Relaxed surfaces of Ni5Mg12Ti2O21 (C2)

Miller indices refer to the conventional cell with roughly a = 5.1 Å, b = 8.9 Å, c = 17.1 Å, beta = 95.8°. A slab's termination, or an adsorbate's site, needn't be the most stable one. Unless it was free, the lattice is the bulk crystal's, which may come from another functional.

A (13-5) slab (60 Mg, 25 Ni, 105 O and 10 Ti atoms, net moment 10 μB), relaxed in r2SCAN with the first 40 atoms held:
200
Lattice="8.9092 0 0 2.9682 20.5769 0 0 0 23.2852" pbc="T T F"
O 3.052 5.829 11.547
O 6.002 8.77 11.544
O 3.046 14.664 11.543
O 6.005 17.597 11.528
O 8.913 0.043 11.634
Ni 4.452 1.503 11.646
Ni 7.432 1.492 11.632
O 2.967 2.955 11.649
O 5.941 3.004 11.618
O 8.907 2.986 11.634
Mg 4.501 4.445 11.631
Mg 7.395 4.426 11.607
O 8.759 5.896 11.64
Ni 4.454 7.374 11.646
Ti 7.424 7.373 11.647
Mg 10.382 10.281 11.63
O 2.969 11.788 11.643
O 5.939 11.789 11.643
O 8.908 11.789 11.643
Mg 4.488 13.273 11.624
Mg 7.401 13.262 11.608
O 8.767 14.729 11.632
Ni 4.454 16.203 11.639
Ti 7.423 16.204 11.638
O 8.759 17.681 11.646
Mg 10.375 19.103 11.614
O 5.938 0.017 11.656
Ni 1.479 1.505 11.65
Mg 1.467 4.474 11.672
O 8.767 8.848 11.653
O 3.046 8.913 11.743
Mg 4.488 10.304 11.662
Mg 7.401 10.315 11.678
Mg 10.382 13.296 11.656
O 6.002 14.807 11.742
O 3.051 17.748 11.739
Mg 4.499 19.133 11.654
Mg 7.394 19.15 11.679
O 5.937 20.572 11.666
O 6.005 5.98 11.757
O 6.041 5.739 7.218
O 6.043 14.562 7.211
O 0.011 0.006 7.442
Mg 1.51 1.544 7.419
O 3.101 2.779 7.441
O 8.68 2.949 7.438
Mg 1.489 7.292 7.409
O 2.973 8.766 7.393
O 8.91 8.811 7.425
Mg 1.524 10.364 7.397
O 8.687 11.786 7.429
Mg 10.394 16.092 7.41
O 2.971 17.632 7.425
O 5.932 20.496 7.445
O 8.914 20.541 7.442
Mg 4.458 1.376 7.484
Mg 7.402 1.392 7.511
O 5.991 2.974 7.495
Ni 4.404 4.329 7.501
O 8.734 5.88 7.464
Mg 4.523 7.283 7.503
Mg 7.392 7.347 7.538
O 5.941 8.764 7.474
Mg 4.441 10.223 7.472
Mg 7.408 10.244 7.508
O 3.09 11.631 7.451
O 5.988 11.798 7.474
Ni 4.402 13.17 7.495
O 8.734 14.708 7.458
Mg 4.527 16.131 7.498
Mg 7.39 16.179 7.534
O 5.942 17.566 7.488
O 8.918 17.596 7.452
Ni 4.438 19.092 7.495
Ni 7.429 19.067 7.502
Ni 10.41 19.068 7.487
Ti 7.479 4.453 7.621
O 3.085 5.919 7.613
Ti 7.478 13.287 7.614
O 3.09 14.771 7.599
O 1.544 7.28 9.428
O 10.458 16.102 9.425
Ni 0.01 0.012 9.545
O 1.475 1.495 9.512
Mg 2.938 2.911 9.482
Mg 8.969 2.931 9.541
O 7.481 4.346 9.48
Ti 2.97 5.866 9.528
Mg 5.913 8.769 9.549
O 10.384 10.284 9.544
Mg 2.943 11.751 9.489
Mg 5.888 11.763 9.543
Mg 8.962 11.761 9.529
O 4.329 13.224 9.547
O 7.475 13.177 9.474
Ti 2.976 14.701 9.53
Mg 5.914 17.605 9.523
Mg 8.965 17.627 9.545
O 7.426 19.11 9.541
Ni 5.936 20.572 9.528
O 4.466 1.452 9.572
O 7.415 1.474 9.57
Mg 5.883 2.942 9.561
O 4.319 4.384 9.554
Ni 8.937 5.906 9.566
O 4.319 7.347 9.57
Mg 2.94 8.811 9.582
Mg 8.964 8.809 9.55
O 4.467 10.261 9.573
O 7.421 10.301 9.564
Ni 8.937 14.732 9.563
O 4.319 16.183 9.566
Mg 2.945 17.644 9.579
O 4.453 19.098 9.555
O 10.397 19.075 9.564
Ni 8.903 20.57 9.559
O 1.53 4.484 9.668
O 7.51 7.416 9.653
O 10.44 13.314 9.653
O 7.511 16.241 9.653
O 7.509 7.334 13.634
O 1.53 10.264 13.632
O 7.51 16.161 13.632
O 10.44 19.094 13.618
Mg 2.915 0.06 13.724
Mg 5.999 0.07 13.744
O 1.496 1.549 13.718
O 4.454 1.525 13.716
Ni 2.977 3.004 13.72
O 1.486 4.508 13.718
O 4.46 4.481 13.735
O 7.424 4.459 13.745
Mg 2.944 5.937 13.706
Mg 8.963 5.949 13.742
O 4.321 7.395 13.72
Ni 8.935 8.845 13.723
O 4.329 10.355 13.738
Mg 5.888 11.813 13.743
O 4.467 13.316 13.712
O 7.421 13.276 13.722
O 10.384 13.293 13.742
Mg 2.94 14.766 13.704
Mg 5.913 14.808 13.736
Mg 8.963 14.768 13.735
O 4.319 16.23 13.715
Ni 8.937 17.671 13.72
O 4.319 19.193 13.732
Mg 8.878 0.088 13.805
O 7.412 1.505 13.769
Ni 5.947 2.997 13.757
Ni 8.898 3 13.751
Mg 5.918 5.97 13.762
Ti 2.976 8.877 13.755
O 7.474 10.399 13.811
Mg 2.943 11.827 13.796
Mg 8.961 11.815 13.757
Ti 2.97 17.711 13.758
O 7.481 19.231 13.806
O 1.549 7.478 13.86
O 10.452 16.297 13.857
O 3.09 8.809 15.686
Ti 7.477 10.287 15.671
Mg 7.392 16.229 15.747
O 3.085 17.658 15.673
Ti 7.478 19.124 15.665
O 3.024 0.024 15.791
O 5.712 0.053 15.849
O 0.132 0.219 15.844
Mg 1.49 1.624 15.8
Mg 4.434 1.609 15.777
O 2.972 3.031 15.84
O 8.91 3.074 15.835
Ni 1.489 4.525 15.797
Ni 4.447 4.504 15.79
Ni 7.436 4.478 15.788
O 5.939 5.996 15.801
O 8.916 5.991 15.833
Mg 7.391 7.39 15.756
Mg 4.53 7.45 15.786
O 8.732 8.869 15.827
Ni 4.401 10.407 15.79
O 5.986 11.777 15.812
O 3.089 11.946 15.834
Mg 7.408 13.332 15.777
Mg 4.441 13.354 15.814
O 5.941 14.812 15.812
Mg 4.522 16.294 15.782
O 8.734 17.697 15.821
Ni 4.404 19.247 15.784
Mg 7.45 1.454 15.868
O 5.953 3.006 15.854
O 2.979 5.954 15.859
Mg 1.484 7.491 15.876
O 8.685 11.789 15.856
Mg 10.433 13.213 15.888
O 2.973 14.811 15.892
O 8.909 14.766 15.861
Mg 10.398 16.285 15.876
O 6.042 9.008 16.074
O 6.042 17.838 16.067

A (102) slab (60 Mg, 25 Ni, 105 O and 10 Ti atoms, net moment 10 μB), relaxed in r2SCAN:
200
Lattice="8.9094 0 0 0 20.5779 0 0 0 23.2846" pbc="T T F"
O 8.81 0.26 7.223
O 8.808 12.011 7.209
O 6.169 3.05 7.442
O 2.839 3.217 7.444
Mg 4.431 4.454 7.42
O 5.924 5.997 7.434
O 8.908 6.039 7.434
O 2.967 8.965 7.421
O 5.937 8.972 7.444
Mg 4.456 10.482 7.404
O 6.163 14.789 7.43
Mg 4.418 16.215 7.399
O 2.967 17.815 7.397
O 5.939 17.767 7.428
Mg 4.454 19.287 7.413
O 6.115 0.118 7.469
Ni 1.534 1.669 7.504
O 8.857 3.025 7.496
Mg 1.481 4.622 7.485
Mg 7.448 4.605 7.51
O 2.979 6.066 7.455
Ni 1.508 7.517 7.494
Ni 4.445 7.493 7.48
Ni 7.404 7.492 7.492
O 8.907 9.001 7.48
Mg 7.458 10.392 7.527
Mg 1.41 10.455 7.493
O 6.116 11.866 7.455
Ni 1.537 13.41 7.494
O 8.863 14.778 7.474
O 2.85 14.95 7.45
Mg 7.442 16.333 7.51
Mg 1.498 16.357 7.474
O -0.001 17.814 7.478
Mg 7.458 19.231 7.544
Mg 1.417 19.296 7.507
O 2.856 0.081 7.618
Ti 7.368 1.545 7.626
O 2.852 11.813 7.597
Ti 7.37 13.287 7.615
O 4.393 10.476 9.42
O 4.396 19.299 9.433
Ti 2.973 0.134 9.529
O 7.368 1.651 9.482
Mg 3.003 3.088 9.481
Mg 5.883 3.065 9.547
O 4.471 4.504 9.515
Ni 2.971 5.996 9.541
Ni 5.941 5.989 9.533
Ni 8.907 6.01 9.549
O 7.418 7.459 9.524
Mg 5.882 8.948 9.539
Mg 0.025 8.976 9.517
Ti 2.968 11.875 9.522
O 1.614 13.356 9.546
O 7.376 13.398 9.474
Mg 0.054 14.809 9.543
Mg 2.998 14.827 9.485
Mg 5.888 14.812 9.532
O 4.465 16.293 9.543
Ni 5.916 0.094 9.577
O 1.624 1.615 9.557
Mg 0.054 3.054 9.564
O 1.468 4.548 9.57
O 7.434 4.526 9.574
O 1.483 7.484 9.551
O 4.456 7.499 9.559
Mg 2.997 8.934 9.57
O 7.337 10.333 9.643
O 1.621 10.397 9.561
Ni 5.916 11.846 9.565
O 1.472 16.318 9.577
O 7.431 16.276 9.56
Mg 0.028 17.813 9.554
Mg 2.999 17.767 9.581
Mg 5.885 17.771 9.554
O 1.621 19.232 9.576
O 4.408 1.514 9.672
O 4.409 13.264 9.654
O 7.339 19.162 9.657
O 8.834 8.977 11.52
O 2.894 11.91 11.545
O 2.885 0.175 11.564
Mg 1.447 1.559 11.629
Mg 7.452 1.578 11.644
O 5.943 3.01 11.632
O 8.907 2.99 11.608
Ni 1.504 4.501 11.642
Ni 4.451 4.501 11.642
Ni 7.42 4.501 11.642
O 2.98 5.958 11.633
Mg 7.452 7.423 11.641
Mg 4.461 7.476 11.607
O 6.086 8.895 11.634
Ni 1.497 10.37 11.634
Ti 7.429 10.375 11.629
O 6.081 11.851 11.633
Mg 1.461 13.304 11.618
Mg 7.453 13.32 11.639
O 0.002 14.789 11.642
O 2.975 14.789 11.642
O 5.951 14.789 11.642
Mg 4.454 16.3 11.626
Mg 7.453 16.259 11.645
O 8.835 17.814 11.555
O 6.086 0.106 11.651
Mg 4.461 1.525 11.677
O 2.98 3.043 11.652
O 5.943 5.991 11.653
O 8.907 6.011 11.677
Mg 1.447 7.442 11.655
O 2.885 8.826 11.72
O 8.835 11.764 11.73
Mg 4.454 13.279 11.658
Mg 1.461 16.275 11.666
O 2.894 17.668 11.74
O 6.081 17.728 11.651
Ni 1.497 19.209 11.651
Ti 7.429 19.204 11.656
O 8.834 0.024 11.765
O 4.408 7.487 13.613
O 7.339 10.417 13.628
O 4.409 16.315 13.63
O 7.337 19.246 13.642
Mg 2.997 0.067 13.714
Mg 5.882 0.053 13.745
O 1.483 1.517 13.734
O 4.456 1.502 13.725
Ni 2.971 3.005 13.744
Ni 8.907 2.991 13.735
O 1.468 4.453 13.714
O 7.434 4.475 13.71
Mg 0.054 5.947 13.721
Mg 5.883 5.936 13.738
O 1.624 7.386 13.728
Ni 5.916 8.907 13.708
O 1.621 10.347 13.709
Mg 0.028 11.765 13.73
Mg 2.999 11.811 13.704
Mg 5.885 11.808 13.731
O 1.472 13.261 13.707
O 4.465 13.286 13.741
O 7.431 13.303 13.724
Mg 0.054 14.77 13.742
O 1.614 16.223 13.739
Ni 5.916 17.733 13.72
O 1.621 19.182 13.723
Mg 0.025 0.025 13.768
O 7.418 1.542 13.76
Ni 5.941 3.012 13.752
O 4.471 4.497 13.77
Mg 3.003 5.913 13.804
O 7.368 7.35 13.802
Ti 2.973 8.867 13.755
Mg 2.998 14.752 13.799
Mg 5.888 14.767 13.753
O 7.376 16.18 13.811
Ti 2.968 17.704 13.762
O 4.396 10.28 13.851
O 4.393 19.102 13.865
Ti 7.368 7.456 15.658
O 2.856 8.92 15.667
Mg 7.458 10.348 15.74
Ti 7.37 16.291 15.669
O 2.852 17.766 15.687
O 5.937 0.029 15.841
O 8.907 0 15.805
Ni 1.508 1.484 15.79
Ni 4.445 1.508 15.804
Ni 7.404 1.509 15.793
O 2.979 2.935 15.83
Mg 1.481 4.379 15.799
Mg 7.448 4.396 15.775
O 2.839 5.784 15.841
O 6.169 5.951 15.843
O 8.857 5.976 15.788
Ni 1.534 7.332 15.781
O 6.115 8.883 15.816
Mg 1.417 10.282 15.778
O -0.001 11.765 15.807
Mg 1.498 13.221 15.811
Mg 7.442 13.245 15.775
O 2.85 14.629 15.834
O 8.863 14.801 15.81
Ni 1.537 16.169 15.791
O 6.116 17.713 15.829
Mg 1.41 19.124 15.791
Mg 7.458 19.186 15.758
O 2.967 0.036 15.864
O 5.924 3.004 15.85
O 8.908 2.962 15.851
Mg 4.431 4.547 15.864
Mg 4.454 10.292 15.871
O 2.967 11.764 15.888
O 5.939 11.812 15.857
Mg 4.418 13.364 15.886
O 6.163 14.79 15.854
Mg 4.456 19.097 15.881
O 8.81 8.741 16.062
O 8.808 17.568 16.075
